Relaxed structures from a DFT study of these cases:
- bis(tert-butylimido)bis(dimethylamido)molybdenum adsorbed on a full inhibitor layer of acetic acid (bound by AcOH → C2H3O2* + ½ H2; 5.6 per nm²) on bare TiN(100)
- the reaction Mo(NtBu)2(NMe2)2 → Mo(NtBu)2(NMe2)* + NMe2* (Mo(NtBu)2(NMe2)2 = bis(tert-butylimido)bis(dimethylamido)molybdenum) at a full inhibitor layer of acetic acid (bound by AcOH → C2H3O2* + ½ H2; 5.6 per nm²) on bare TiN(100)
- the reaction [C2H3O2]* + Mo(NtBu)2(NMe2)2 → NMe2* + [C2H3O2]Mo(NtBu)2(NMe2)* (Mo(NtBu)2(NMe2)2 = bis(tert-butylimido)bis(dimethylamido)molybdenum) at a full inhibitor layer of acetic acid (bound by AcOH → C2H3O2* + ½ H2; 5.6 per nm²) on bare TiN(100)
- bis(tert-butylimido)bis(dimethylamido)molybdenum adsorbed on a full inhibitor layer of acetic acid (bound by AcOH → C2H3O2* + ½ H2; 5.6 per nm²), less one molecule per cell, on bare TiN(100)
- the reaction Mo(NtBu)2(NMe2)2 → Mo(NtBu)2(NMe2)* + NMe2* (Mo(NtBu)2(NMe2)2 = bis(tert-butylimido)bis(dimethylamido)molybdenum) at a full inhibitor layer of acetic acid (bound by AcOH → C2H3O2* + ½ H2; 5.6 per nm²), less one molecule per cell, on bare TiN(100)
- the reaction [C2H3O2]* + Mo(NtBu)2(NMe2)2 → NMe2* + [C2H3O2]Mo(NtBu)2(NMe2)* (Mo(NtBu)2(NMe2)2 = bis(tert-butylimido)bis(dimethylamido)molybdenum) at a full inhibitor layer of acetic acid (bound by AcOH → C2H3O2* + ½ H2; 5.6 per nm²), less one molecule per cell, on bare TiN(100)

They can include metastable forms and reference structures, such as a clean host or a free molecule. Learned potentials proposed many of the starting structures, and made any amorphous part.

A slab (C32H60MoN84O20Ti80), relaxed in r2SCAN+rVV10 with the first 80 atoms held:
277
Lattice="13.3585 0 0 0 13.3585 0 0 0 30" pbc="T T F"
N 0 0 6
N 6.679 0 6
Ti 4.676 0.668 6
Ti 11.355 0.668 6
N 2.672 1.336 6
N 9.351 1.336 6
Ti 0.668 2.004 6
Ti 7.347 2.004 6
N 5.343 2.672 6
N 12.023 2.672 6
Ti 3.34 3.34 6
Ti 10.019 3.34 6
N 1.336 4.008 6
N 8.015 4.008 6
Ti 6.011 4.676 6
Ti 12.691 4.676 6
N 4.008 5.343 6
N 10.687 5.343 6
Ti 2.004 6.011 6
Ti 8.683 6.011 6
N 0 6.679 6
N 6.679 6.679 6
Ti 4.676 7.347 6
Ti 11.355 7.347 6
N 2.672 8.015 6
N 9.351 8.015 6
Ti 0.668 8.683 6
Ti 7.347 8.683 6
N 5.343 9.351 6
N 12.023 9.351 6
Ti 3.34 10.019 6
Ti 10.019 10.019 6
N 1.336 10.687 6
N 8.015 10.687 6
Ti 6.011 11.355 6
Ti 12.691 11.355 6
N 4.008 12.023 6
N 10.687 12.023 6
Ti 2.004 12.691 6
Ti 8.683 12.691 6
Ti 0 0 8.112
Ti 6.679 0 8.112
N 4.676 0.668 8.112
N 11.355 0.668 8.112
Ti 2.672 1.336 8.112
Ti 9.351 1.336 8.112
N 0.668 2.004 8.112
N 7.347 2.004 8.112
Ti 5.343 2.672 8.112
Ti 12.023 2.672 8.112
N 3.34 3.34 8.112
N 10.019 3.34 8.112
Ti 1.336 4.008 8.112
Ti 8.015 4.008 8.112
N 6.011 4.676 8.112
N 12.691 4.676 8.112
Ti 4.008 5.343 8.112
Ti 10.687 5.343 8.112
N 2.004 6.011 8.112
N 8.683 6.011 8.112
Ti 0 6.679 8.112
Ti 6.679 6.679 8.112
N 4.676 7.347 8.112
N 11.355 7.347 8.112
Ti 2.672 8.015 8.112
Ti 9.351 8.015 8.112
N 0.668 8.683 8.112
N 7.347 8.683 8.112
Ti 5.343 9.351 8.112
Ti 12.023 9.351 8.112
N 3.34 10.019 8.112
N 10.019 10.019 8.112
Ti 1.336 10.687 8.112
Ti 8.015 10.687 8.112
N 6.011 11.355 8.112
N 12.691 11.355 8.112
Ti 4.008 12.023 8.112
Ti 10.687 12.023 8.112
N 2.004 12.691 8.112
N 8.683 12.691 8.112
N 6.675 -0.001 10.248
Ti 4.674 0.675 10.22
Ti 11.347 0.651 10.241
N 2.666 1.329 10.227
Ti 0.658 1.993 10.233
Ti 7.357 2.002 10.217
N 5.349 2.68 10.243
Ti 10.023 3.337 10.222
Ti 3.341 3.353 10.235
N 8.018 4.006 10.242
Ti 6.012 4.686 10.201
Ti 12.689 4.656 10.233
N 4.006 5.361 10.249
Ti 1.994 6.02 10.23
Ti 8.687 6.005 10.216
N 6.676 6.683 10.246
Ti 11.372 7.343 10.229
Ti 4.665 7.373 10.23
Ti 7.367 8.67 10.21
Ti 10.016 10.021 10.219
N 1.34 10.698 10.188
N 8.013 10.683 10.248
Ti 6.003 11.34 10.223
Ti 8.668 12.691 10.222
N 9.353 1.331 10.259
N 12.019 2.66 10.261
N 1.335 4.008 10.258
N 10.691 5.342 10.255
N -0.001 6.672 10.255
N 2.666 8.028 10.276
N 9.363 8.008 10.251
Ti 0.688 8.73 10.275
N 5.347 9.351 10.254
N 12.028 9.353 10.266
Ti 3.288 10.045 10.284
Ti 12.743 11.343 10.288
N 4.006 12.026 10.253
N 10.679 12.018 10.254
N 13.357 13.349 10.27
Ti 1.999 12.654 10.409
N 6.018 4.689 12.232
Ti 6.689 0.004 12.323
N 11.348 0.628 12.312
N 4.684 0.735 12.261
Ti 2.718 1.469 12.266
N 0.648 2.008 12.291
N 7.361 1.987 12.291
Ti 5.385 2.695 12.344
N 3.383 3.393 12.327
N 10.004 3.359 12.277
Ti 8.013 4.004 12.333
Ti 4.001 5.349 12.349
N 2.014 5.993 12.276
N 8.661 5.995 12.28
Ti 6.685 6.667 12.342
N 11.383 7.348 12.288
N 4.663 7.391 12.282
Ti 9.361 8 12.349
N 0.612 8.591 12.262
N 7.373 8.646 12.279
N 3.475 9.987 12.316
N 9.983 9.992 12.254
N 6.018 11.353 12.259
N 12.575 11.391 12.271
Ti 4.024 11.992 12.328
Ti 9.352 1.325 12.372
Ti 12.02 2.67 12.368
Ti 1.326 3.994 12.353
N 12.686 4.656 12.364
Ti 10.681 5.341 12.363
Ti 13.357 6.645 12.377
Ti 2.632 8.11 12.378
Ti 5.369 9.338 12.381
Ti 12.101 9.377 12.356
Ti 7.991 10.67 12.353
Ti 10.636 11.993 12.368
N 8.661 12.686 12.356
Ti 13.32 13.31 12.358
N 2.052 12.774 12.462
O 2.613 1.579 14.431
O 9.625 1.622 14.403
O 11.649 2.602 14.395
O 5.71 2.85 14.413
O 1.643 3.609 14.445
O 7.71 3.88 14.373
O 4.327 5.56 14.391
O 10.461 5.649 14.39
O 6.341 6.563 14.376
O 0.348 6.743 14.393
O 9.434 7.651 14.387
O 2.343 7.784 14.398
O 5.69 9.5 14.408
O 11.679 9.553 14.364
O 7.723 10.461 14.393
O 10.657 11.552 14.38
O 4.249 12.523 14.408
Ti 2.196 12.88 14.394
O 6.361 13.256 14.408
O 0.193 0.044 14.534
H 0.181 11.016 14.495
C 10.546 2.303 14.939
C 5.288 6.162 14.949
C 10.987 10.455 14.916
C 2.293 2.714 15.002
C 6.733 3.35 14.967
C 9.887 6.619 14.959
C 1.387 7.174 14.965
C 6.732 9.939 14.975
C 5.277 13.067 14.979
H 0.913 9.538 15.053
C 0.785 10.594 15.295
N 2.056 11.271 15.395
H 11.151 13.347 15.586
C 13.27 0.226 15.774
H 3.141 9.56 15.925
H 3.881 3.318 16.162
H 9.68 3.727 16.178
H 9.614 9.517 16.154
H 0.221 10.664 16.243
C 11.926 0.02 16.343
C 10.296 2.837 16.318
C 10.477 10.17 16.297
C 2.965 10.584 16.28
H 3.928 11.087 16.323
C 5.123 0.155 16.396
H 5.117 1.245 16.372
C 2.863 2.964 16.357
C 5.154 6.461 16.416
C 9.68 6.512 16.445
C 1.508 6.927 16.442
C 6.814 3.291 16.471
H 4.616 7.411 16.495
C 6.806 9.804 16.472
O 0.901 0.451 16.568
H 2.225 6.114 16.574
H 8.685 6.083 16.598
H 7.283 2.341 16.74
H 7.313 8.858 16.689
H 11.228 3.124 16.8
H 10.146 11.077 16.798
H 9.738 2.122 16.92
H 5.828 3.326 16.931
H 2.313 3.754 16.861
H 7.436 4.096 16.855
H 4.568 5.695 16.923
H 10.42 5.853 16.894
H 0.548 6.631 16.861
H 6.13 6.577 16.883
H 9.701 7.492 16.916
H 1.902 7.807 16.949
H 11.223 9.633 16.882
H 5.811 9.763 16.91
H 7.396 10.612 16.903
H 11.945 12.406 16.852
H 4.203 13.163 16.862
H 2.912 2.066 16.97
H 5.993 13.2 16.974
H 11.739 0.764 17.117
H 2.554 10.537 17.302
H 0.403 2.871 17.728
H 0.16 9.497 18.322
Mo 1.019 0.086 18.604
H 5.097 1.466 18.714
C 0.093 2.864 18.775
H 12.566 3.509 18.864
H 11.399 10.663 19.129
H 4.844 12.31 19.075
N 2.63 0.487 19.192
N 13.134 1.517 19.205
C 0.554 9.566 19.338
H 1.643 9.619 19.278
N 0.336 11.981 19.29
H 0.897 3.321 19.377
C 4.697 1.636 19.714
H 4.17 2.592 19.717
H 0.277 8.661 19.884
C -0.001 10.804 20.049
C 3.739 0.506 20.112
C 11.828 10.711 20.131
C 4.463 12.514 20.077
H 3.772 11.714 20.346
H 5.533 1.695 20.415
H 11.543 2.121 20.435
C 12.453 1.507 20.483
H 11.418 11.585 20.638
H 11.528 9.817 20.684
H 12.176 0.49 20.751
H 5.302 12.506 20.778
H 13.082 1.917 21.289
H 1.683 10.97 21.398
C 3.194 0.77 21.521
H 2.659 1.721 21.543
C 0.595 10.913 21.455
H 2.499 13.337 21.808
H 0.229 11.812 21.954
H 0.323 10.043 22.057
H 4.009 0.808 22.248

A slab (C32H60MoN84O20Ti80, net moment 0.8 μB), relaxed in r2SCAN+rVV10 with the first 80 atoms held:
277
Lattice="13.3585 0 0 0 13.3585 0 0 0 30" pbc="T T F"
N 0 0 6
N 6.679 0 6
Ti 4.676 0.668 6
Ti 11.355 0.668 6
N 2.672 1.336 6
N 9.351 1.336 6
Ti 0.668 2.004 6
Ti 7.347 2.004 6
N 5.343 2.672 6
N 12.023 2.672 6
Ti 3.34 3.34 6
Ti 10.019 3.34 6
N 1.336 4.008 6
N 8.015 4.008 6
Ti 6.011 4.676 6
Ti 12.691 4.676 6
N 4.008 5.343 6
N 10.687 5.343 6
Ti 2.004 6.011 6
Ti 8.683 6.011 6
N 0 6.679 6
N 6.679 6.679 6
Ti 4.676 7.347 6
Ti 11.355 7.347 6
N 2.672 8.015 6
N 9.351 8.015 6
Ti 0.668 8.683 6
Ti 7.347 8.683 6
N 5.343 9.351 6
N 12.023 9.351 6
Ti 3.34 10.019 6
Ti 10.019 10.019 6
N 1.336 10.687 6
N 8.015 10.687 6
Ti 6.011 11.355 6
Ti 12.691 11.355 6
N 4.008 12.023 6
N 10.687 12.023 6
Ti 2.004 12.691 6
Ti 8.683 12.691 6
Ti 0 0 8.112
Ti 6.679 0 8.112
N 4.676 0.668 8.112
N 11.355 0.668 8.112
Ti 2.672 1.336 8.112
Ti 9.351 1.336 8.112
N 0.668 2.004 8.112
N 7.347 2.004 8.112
Ti 5.343 2.672 8.112
Ti 12.023 2.672 8.112
N 3.34 3.34 8.112
N 10.019 3.34 8.112
Ti 1.336 4.008 8.112
Ti 8.015 4.008 8.112
N 6.011 4.676 8.112
N 12.691 4.676 8.112
Ti 4.008 5.343 8.112
Ti 10.687 5.343 8.112
N 2.004 6.011 8.112
N 8.683 6.011 8.112
Ti 0 6.679 8.112
Ti 6.679 6.679 8.112
N 4.676 7.347 8.112
N 11.355 7.347 8.112
Ti 2.672 8.015 8.112
Ti 9.351 8.015 8.112
N 0.668 8.683 8.112
N 7.347 8.683 8.112
Ti 5.343 9.351 8.112
Ti 12.023 9.351 8.112
N 3.34 10.019 8.112
N 10.019 10.019 8.112
Ti 1.336 10.687 8.112
Ti 8.015 10.687 8.112
N 6.011 11.355 8.112
N 12.691 11.355 8.112
Ti 4.008 12.023 8.112
Ti 10.687 12.023 8.112
N 2.004 12.691 8.112
N 8.683 12.691 8.112
N 6.675 -0.001 10.247
Ti 4.674 0.676 10.22
Ti 11.348 0.652 10.24
N 2.666 1.329 10.228
Ti 0.659 1.993 10.233
Ti 7.356 2.002 10.216
N 5.349 2.68 10.242
Ti 10.023 3.337 10.222
Ti 3.341 3.353 10.233
N 8.018 4.006 10.242
Ti 6.012 4.686 10.201
Ti 12.689 4.656 10.232
N 4.006 5.361 10.25
Ti 1.993 6.021 10.23
Ti 8.687 6.005 10.217
N 6.676 6.682 10.247
Ti 11.371 7.343 10.231
Ti 4.665 7.373 10.231
Ti 7.367 8.669 10.211
Ti 10.016 10.021 10.22
N 1.34 10.697 10.188
N 8.013 10.683 10.248
Ti 6.004 11.339 10.223
Ti 8.669 12.692 10.221
N 9.353 1.331 10.258
N 12.019 2.66 10.261
N 1.335 4.008 10.258
N 10.691 5.342 10.254
N -0.001 6.672 10.255
N 2.666 8.028 10.277
N 9.363 8.007 10.252
Ti 0.687 8.731 10.277
N 5.348 9.35 10.254
N 12.028 9.353 10.268
Ti 3.288 10.045 10.285
Ti 12.743 11.342 10.286
N 4.007 12.026 10.252
N 10.679 12.018 10.253
N -0.001 13.349 10.271
Ti 1.999 12.652 10.408
N 6.016 4.689 12.231
Ti 6.691 0.005 12.32
N 11.35 0.629 12.312
N 4.684 0.734 12.262
Ti 2.716 1.468 12.266
N 0.648 2.005 12.294
N 7.36 1.987 12.29
Ti 5.381 2.693 12.343
N 3.382 3.391 12.326
N 10.003 3.359 12.278
Ti 8.01 4.002 12.335
Ti 4.001 5.349 12.35
N 2.013 5.993 12.278
N 8.661 5.994 12.284
Ti 6.686 6.665 12.344
N 11.383 7.348 12.289
N 4.663 7.392 12.282
N 0.611 8.592 12.263
N 7.374 8.645 12.282
N 3.477 9.986 12.314
N 9.984 9.994 12.256
N 6.02 11.353 12.259
N 12.577 11.391 12.27
Ti 4.027 11.992 12.325
Ti 9.353 1.326 12.37
Ti 12.022 2.668 12.367
Ti 1.329 3.994 12.351
N 12.687 4.656 12.359
Ti 10.678 5.338 12.36
Ti 13.356 6.646 12.376
Ti 9.359 7.997 12.353
Ti 2.63 8.114 12.379
Ti 5.372 9.337 12.381
Ti 12.095 9.381 12.358
Ti 7.994 10.671 12.351
Ti 10.636 11.998 12.364
N 8.662 12.687 12.355
Ti 13.32 13.306 12.357
N 2.054 12.771 12.46
O 2.598 1.57 14.435
O 9.623 1.625 14.401
O 11.645 2.61 14.397
O 5.686 2.858 14.405
O 1.63 3.601 14.436
O 7.691 3.88 14.371
O 4.321 5.567 14.395
O 10.502 5.655 14.388
O 6.334 6.573 14.373
O 0.345 6.744 14.393
O 9.469 7.654 14.392
O 2.343 7.779 14.403
O 5.693 9.512 14.413
O 11.664 9.569 14.377
O 7.727 10.47 14.391
H 0.231 10.922 14.41
O 10.667 11.582 14.376
O 4.259 12.525 14.411
Ti 2.205 12.852 14.392
O 6.368 13.264 14.407
O 0.21 0.001 14.548
C 10.536 2.321 14.933
C 5.274 6.19 14.945
C 10.984 10.485 14.92
C 2.225 2.681 15.014
C 6.695 3.38 14.962
C 10.01 6.665 14.964
C 1.393 7.157 14.963
C 6.733 9.959 14.977
C 5.282 13.082 14.976
H 0.879 9.493 15.176
C 0.787 10.576 15.278
N 2.077 11.215 15.347
H 11.191 0.016 15.596
C 13.313 0.179 15.796
H 3.081 9.521 16.046
H 9.606 3.743 16.127
H 9.676 9.496 16.206
H 0.191 10.78 16.187
H 5.072 1.281 16.341
C 10.26 2.885 16.295
C 10.478 10.229 16.308
C 2.959 10.583 16.294
H 3.945 11.041 16.271
C 11.954 0.083 16.364
C 5.121 0.191 16.385
C 2.617 2.886 16.443
H 3.475 3.566 16.419
C 5.122 6.55 16.397
C 1.523 6.85 16.428
H 4.639 7.531 16.422
C 6.729 3.399 16.469
H 2.034 5.886 16.501
C 10.121 6.715 16.464
C 6.802 9.857 16.477
O 0.967 0.306 16.581
H 11 7.319 16.704
H 7.327 8.928 16.718
H 7.222 2.482 16.806
H 11.178 3.222 16.774
H 7.311 4.247 16.825
H 10.076 11.135 16.756
H 2.894 1.965 16.947
H 9.726 2.165 16.914
H 5.725 3.423 16.888
H 10.264 5.721 16.879
H 4.483 5.84 16.92
H 6.094 6.632 16.88
H 0.539 6.752 16.885
H 9.248 7.199 16.901
H 2.121 7.601 16.941
H 5.806 9.806 16.913
H 11.26 9.791 16.928
H 7.374 10.686 16.892
H 4.219 13.169 16.863
H 11.789 0.921 17.039
H 1.806 3.386 16.97
H 11.915 12.53 16.974
H 6.006 13.28 16.961
H 2.563 10.66 17.322
H 13.241 9.429 18.071
Mo 1.073 13.26 18.634
H 5.158 1.177 18.829
H 4.853 11.975 18.828
H 1.4 9.34 18.966
H 13.268 3.533 19.123
C 0.314 9.377 19.072
H 11.252 10.729 19.103
N 2.7 0.187 19.236
N 13.285 1.429 19.23
N 0.317 11.795 19.228
H 11.284 2.069 19.338
H 1.517 2.794 19.257
H 11.521 0.314 19.442
C 0.483 2.715 19.586
H 13.336 8.456 19.554
C 11.939 1.277 19.733
C 4.812 1.185 19.863
C 13.262 10.594 19.909
C 4.506 12.041 19.859
H 3.794 11.232 20.029
C 3.831 0.034 20.119
H 4.325 2.143 20.053
C 11.738 10.633 20.075
H 5.681 1.1 20.52
H 5.361 11.905 20.525
H 11.382 9.718 20.553
H 0.457 2.875 20.676
H 11.447 11.483 20.694
H 11.907 1.348 20.832
H 1.659 10.489 21.172
C 0.575 10.528 21.283
C 3.333 0.101 21.567
H 2.826 1.051 21.746
H 0.248 9.638 21.826
H 2.627 12.652 21.759
H 0.318 11.411 21.871
H 4.171 0.013 22.263

A slab (C30H57MoN84O18Ti80), relaxed in r2SCAN+rVV10 with the first 80 atoms held:
270
Lattice="13.3585 0 0 0 13.3585 0 0 0 30" pbc="T T F"
N 0 0 6
N 6.679 0 6
Ti 4.676 0.668 6
Ti 11.355 0.668 6
N 2.672 1.336 6
N 9.351 1.336 6
Ti 0.668 2.004 6
Ti 7.347 2.004 6
N 5.343 2.672 6
N 12.023 2.672 6
Ti 3.34 3.34 6
Ti 10.019 3.34 6
N 1.336 4.008 6
N 8.015 4.008 6
Ti 6.011 4.676 6
Ti 12.691 4.676 6
N 4.008 5.343 6
N 10.687 5.343 6
Ti 2.004 6.011 6
Ti 8.683 6.011 6
N 0 6.679 6
N 6.679 6.679 6
Ti 4.676 7.347 6
Ti 11.355 7.347 6
N 2.672 8.015 6
N 9.351 8.015 6
Ti 0.668 8.683 6
Ti 7.347 8.683 6
N 5.343 9.351 6
N 12.023 9.351 6
Ti 3.34 10.019 6
Ti 10.019 10.019 6
N 1.336 10.687 6
N 8.015 10.687 6
Ti 6.011 11.355 6
Ti 12.691 11.355 6
N 4.008 12.023 6
N 10.687 12.023 6
Ti 2.004 12.691 6
Ti 8.683 12.691 6
Ti 0 0 8.112
Ti 6.679 0 8.112
N 4.676 0.668 8.112
N 11.355 0.668 8.112
Ti 2.672 1.336 8.112
Ti 9.351 1.336 8.112
N 0.668 2.004 8.112
N 7.347 2.004 8.112
Ti 5.343 2.672 8.112
Ti 12.023 2.672 8.112
N 3.34 3.34 8.112
N 10.019 3.34 8.112
Ti 1.336 4.008 8.112
Ti 8.015 4.008 8.112
N 6.011 4.676 8.112
N 12.691 4.676 8.112
Ti 4.008 5.343 8.112
Ti 10.687 5.343 8.112
N 2.004 6.011 8.112
N 8.683 6.011 8.112
Ti 0 6.679 8.112
Ti 6.679 6.679 8.112
N 4.676 7.347 8.112
N 11.355 7.347 8.112
Ti 2.672 8.015 8.112
Ti 9.351 8.015 8.112
N 0.668 8.683 8.112
N 7.347 8.683 8.112
Ti 5.343 9.351 8.112
Ti 12.023 9.351 8.112
N 3.34 10.019 8.112
N 10.019 10.019 8.112
Ti 1.336 10.687 8.112
Ti 8.015 10.687 8.112
N 6.011 11.355 8.112
N 12.691 11.355 8.112
Ti 4.008 12.023 8.112
Ti 10.687 12.023 8.112
N 2.004 12.691 8.112
N 8.683 12.691 8.112
Ti 11.365 0.647 10.238
Ti 4.673 0.67 10.222
N 9.355 1.331 10.239
Ti 0.675 2.006 10.224
Ti 7.34 1.998 10.214
N 5.343 2.672 10.247
N 12.022 2.672 10.245
Ti 3.343 3.349 10.223
Ti 10.016 3.359 10.231
Ti 6.017 4.676 10.211
Ti 12.697 4.688 10.249
Ti 1.999 6.011 10.23
Ti 8.681 6.004 10.224
Ti 11.36 7.338 10.229
Ti 4.665 7.357 10.223
Ti 0.668 8.688 10.231
Ti 7.346 8.679 10.226
Ti 3.341 10.027 10.236
Ti 10.016 10.014 10.223
Ti 6.01 11.354 10.216
Ti 12.691 11.356 10.22
Ti 2.004 12.699 10.226
Ti 8.677 12.669 10.232
N 0.003 0.002 10.252
N 2.674 1.343 10.252
N 1.336 4.009 10.263
N 8.015 4.001 10.25
N 4.008 5.349 10.252
N 10.689 5.345 10.259
N 0.004 6.683 10.266
N 6.675 6.68 10.252
N 2.668 8.021 10.259
N 9.351 8.008 10.258
N 12.021 9.349 10.255
N 5.342 9.352 10.257
N 1.339 10.692 10.26
N 8.013 10.679 10.254
N 4.007 12.026 10.257
N 10.684 12.016 10.256
N 6.68 13.355 10.252
Ti 9.358 1.314 12.23
N 6.013 4.674 12.243
N 6.012 11.355 12.248
N 12.688 11.358 12.25
N 4.671 0.703 12.286
N 0.646 1.995 12.297
N 7.365 1.97 12.283
Ti 12.012 2.675 12.252
N 3.37 3.359 12.294
N 2.018 5.991 12.297
N 8.652 5.988 12.29
N 4.66 7.377 12.289
N 11.378 7.359 12.299
N 7.354 8.646 12.287
N 0.656 8.721 12.297
N 9.989 9.991 12.285
N 2.033 12.716 12.289
Ti 13.349 0.004 12.36
N 11.351 0.665 12.379
Ti 2.678 1.357 12.358
Ti 5.358 2.677 12.35
N 10.013 3.329 12.352
Ti 1.343 4 12.381
Ti 8.018 3.988 12.357
N 12.692 4.674 12.384
Ti 4.011 5.347 12.356
Ti 10.686 5.352 12.373
Ti 0.011 6.676 12.388
Ti 6.669 6.665 12.357
Ti 2.666 8.036 12.372
Ti 9.344 7.998 12.368
Ti 5.342 9.357 12.368
Ti 12.023 9.353 12.361
N 3.342 10.033 12.366
Ti 1.34 10.712 12.372
Ti 8.011 10.675 12.365
Ti 4.015 12.041 12.368
Ti 10.683 12.009 12.37
N 8.681 12.684 12.366
Ti 6.681 13.352 12.36
O 2.574 1.666 14.391
O 5.675 2.824 14.381
O 1.545 3.667 14.405
O 7.713 3.777 14.376
O 4.304 5.549 14.376
O 10.452 5.656 14.387
O 6.323 6.539 14.396
O 0.328 6.901 14.405
O 9.428 7.657 14.397
O 2.34 7.905 14.383
O 5.698 9.484 14.391
O 11.823 9.629 14.381
O 7.724 10.458 14.383
O 1.202 11.073 14.399
O 10.788 11.622 14.385
O 4.32 12.269 14.391
O 0.187 13.079 14.375
O 6.35 13.238 14.384
H 11.265 3.265 14.555
H 9.559 1.445 15.023
C 2.094 2.679 14.975
C 6.707 3.271 14.956
C 5.258 6.144 14.953
C 9.839 6.599 14.96
C 1.306 7.47 14.968
C 6.745 9.903 14.96
C 11.21 10.575 14.954
C 0.773 12.119 14.959
C 5.3 12.828 14.96
H 12.607 2.185 15.089
H 10.975 0.416 15.376
C 11.842 2.904 15.424
C 10.271 1.132 15.813
H 12.337 3.778 15.845
N 10.937 2.289 16.371
C 5.081 6.445 16.414
C 9.527 6.432 16.419
C 6.857 9.705 16.445
C 10.921 10.427 16.419
C 0.998 12.273 16.434
C 5.203 13.058 16.442
C 2.149 2.713 16.475
C 6.774 3.178 16.451
H 8.453 6.234 16.488
H 4.556 7.403 16.47
C 1.26 7.638 16.459
H 9.957 9.915 16.493
H 9.674 0.611 16.57
H 4.806 0.709 16.578
H 7.39 8.762 16.601
H 1.963 12.776 16.554
H 7.337 2.275 16.706
H 1.688 8.604 16.727
H 2.498 3.692 16.803
H 10.077 5.595 16.843
H 0.241 7.545 16.825
H 2.791 1.925 16.862
H 1.137 2.578 16.867
H 5.778 3.111 16.886
H 7.33 4.021 16.854
H 4.464 5.686 16.892
H 6.04 6.546 16.92
H 1.874 6.858 16.915
H 5.874 9.63 16.904
H 11.677 9.813 16.906
H 7.442 10.506 16.894
H 1.049 11.305 16.929
H 10.831 11.4 16.898
H 4.522 12.345 16.903
H 0.225 12.906 16.87
H 6.189 13.018 16.903
H 9.734 7.354 16.964
H 0.644 4.971 17.874
H 11.999 6.511 18.127
Mo 10.882 2.483 18.328
H 12.489 11.923 18.652
N 11.721 3.958 18.753
H 0.781 0.473 18.992
N 9.032 2.662 19.009
C 0.623 4.795 18.95
H 8.978 4.76 19.02
N 11.52 1.042 19.122
H 7.239 1.563 19.1
H 1.024 3.799 19.144
H 8.722 0.59 19.157
H 7.394 3.976 19.156
C 11.997 6.307 19.198
H 1.262 5.535 19.44
C 8.27 1.526 19.484
C 8.45 3.912 19.453
C 12.545 4.9 19.467
H 10.971 6.393 19.562
H 12.61 7.058 19.701
H 11.033 11.828 19.65
C 12.09 12.101 19.65
C 12.257 0.217 20.04
C 0.381 0.602 19.999
H 0.504 1.649 20.284
H 12.616 11.454 20.356
H 8.483 4.003 20.549
H 8.209 1.513 20.584
H 0.961 13.34 20.687
C 12.492 4.596 20.967
H 12.886 3.598 21.164
H 11.462 4.636 21.325
H 10.64 0.172 21.483
C 11.698 0.439 21.452
H 13.086 5.323 21.525
H 11.794 1.488 21.735
H 12.234 13.184 22.18
